Relaxed surfaces of Ni3MgO4 (Pm-3m)

Miller indices refer to the conventional cell with roughly a = 4.2 Å. A slab's termination, or an adsorbate's site, needn't be the most stable one. Unless it was free, the lattice is the bulk crystal's, which may come from another functional.

A (100) slab (6 Mg, 18 Ni and 24 O atoms), relaxed in r2SCAN+U with the first 16 atoms held:
48
Lattice="5.9151 0 0 0 5.9192 0 0 0 24.7801" pbc="T T F"
O 2.951 0 11.344
O 5.909 0 11.344
Ni 1.473 1.48 11.344
Ni 4.43 1.48 11.344
O 2.951 2.96 11.344
O 5.909 2.96 11.344
Ni 1.473 4.439 11.344
Ni 4.43 4.439 11.344
Ni 2.949 0 13.436
Mg 5.907 0 13.436
O 1.471 1.48 13.436
O 4.428 1.48 13.436
Mg 2.949 2.96 13.436
Ni 5.907 2.96 13.436
O 1.471 4.439 13.436
O 4.428 4.439 13.436
O 2.958 0 7.17
O 5.914 0 7.168
Ni 1.479 1.478 7.189
Ni 4.436 1.481 7.189
O 0 2.96 7.17
O 2.956 2.96 7.168
Ni 1.479 4.441 7.189
Ni 4.436 4.438 7.189
Ni 2.952 0 9.24
Ni 5.91 2.96 9.24
Mg 5.91 0 9.251
O 1.474 1.48 9.255
O 4.431 1.479 9.255
Mg 2.953 2.96 9.251
O 1.474 4.439 9.255
O 4.431 4.44 9.255
O 2.949 0 15.531
O 5.905 0 15.515
Ni 1.469 1.48 15.537
Ni 4.426 1.48 15.537
O 2.947 2.96 15.515
O 5.906 2.96 15.531
Ni 1.469 4.44 15.537
Ni 4.426 4.439 15.537
Ni 2.941 0 17.587
Mg 5.902 0 17.573
O 1.465 1.48 17.629
O 4.422 1.479 17.629
Mg 2.944 2.96 17.573
Ni 5.898 2.96 17.587
O 1.465 4.439 17.629
O 4.422 4.44 17.629

A (100) slab (10 Mg, 30 Ni and 40 O atoms), relaxed in r2SCAN+U with the first 32 atoms held:
80
Lattice="5.9151 0 0 0 5.9192 0 0 0 33.1482" pbc="T T F"
Ni 2.949 0 13.436
Mg 5.907 0 13.436
O 1.471 1.48 13.436
O 4.428 1.48 13.436
Mg 2.949 2.96 13.436
Ni 5.907 2.96 13.436
O 1.471 4.439 13.436
O 4.428 4.439 13.436
O 2.947 0 15.528
O 5.905 0 15.528
Ni 1.468 1.48 15.528
Ni 4.426 1.48 15.528
O 2.947 2.96 15.528
O 5.905 2.96 15.528
Ni 1.468 4.439 15.528
Ni 4.426 4.439 15.528
Ni 2.945 0 17.62
Mg 5.903 0 17.62
O 1.466 1.48 17.62
O 4.424 1.48 17.62
Mg 2.945 2.96 17.62
Ni 5.903 2.96 17.62
O 1.466 4.439 17.62
O 4.424 4.439 17.62
O 2.943 0 19.712
O 5.901 0 19.712
Ni 1.464 1.48 19.712
Ni 4.422 1.48 19.712
O 2.943 2.96 19.712
O 5.901 2.96 19.712
Ni 1.464 4.439 19.712
Ni 4.422 4.439 19.712
O 0 0 7.168
O 2.958 0 7.17
Ni 1.48 1.479 7.189
Ni 4.437 1.481 7.189
O 0.001 2.96 7.17
O 2.957 2.96 7.168
Ni 1.48 4.441 7.189
Ni 4.437 4.438 7.189
Ni 2.953 0 9.241
Ni 5.91 2.96 9.241
Mg 5.911 0 9.251
O 1.474 1.48 9.255
O 4.432 1.479 9.255
Mg 2.953 2.96 9.251
O 1.474 4.439 9.255
O 4.432 4.44 9.255
O 2.952 0 11.345
O 5.909 0 11.344
Ni 1.473 1.48 11.344
Ni 4.43 1.48 11.344
O 2.951 2.96 11.344
O 5.909 2.96 11.345
Ni 1.473 4.439 11.344
Ni 4.43 4.439 11.344
Ni 2.941 0 21.804
Mg 5.899 0 21.803
O 1.462 1.48 21.804
O 4.42 1.48 21.804
Mg 2.941 2.96 21.803
Ni 5.899 2.96 21.804
O 1.462 4.439 21.804
O 4.42 4.439 21.804
O 2.94 0 23.898
O 5.896 0 23.883
Ni 1.46 1.48 23.904
Ni 4.418 1.48 23.904
O 2.939 2.96 23.883
O 5.898 2.96 23.898
Ni 1.46 4.44 23.904
Ni 4.418 4.439 23.904
Mg 5.893 0 25.939
Mg 2.935 2.96 25.939
Ni 2.932 0 25.954
O 1.456 1.48 25.996
O 4.413 1.479 25.996
Ni 5.89 2.96 25.954
O 1.456 4.439 25.996
O 4.413 4.44 25.996
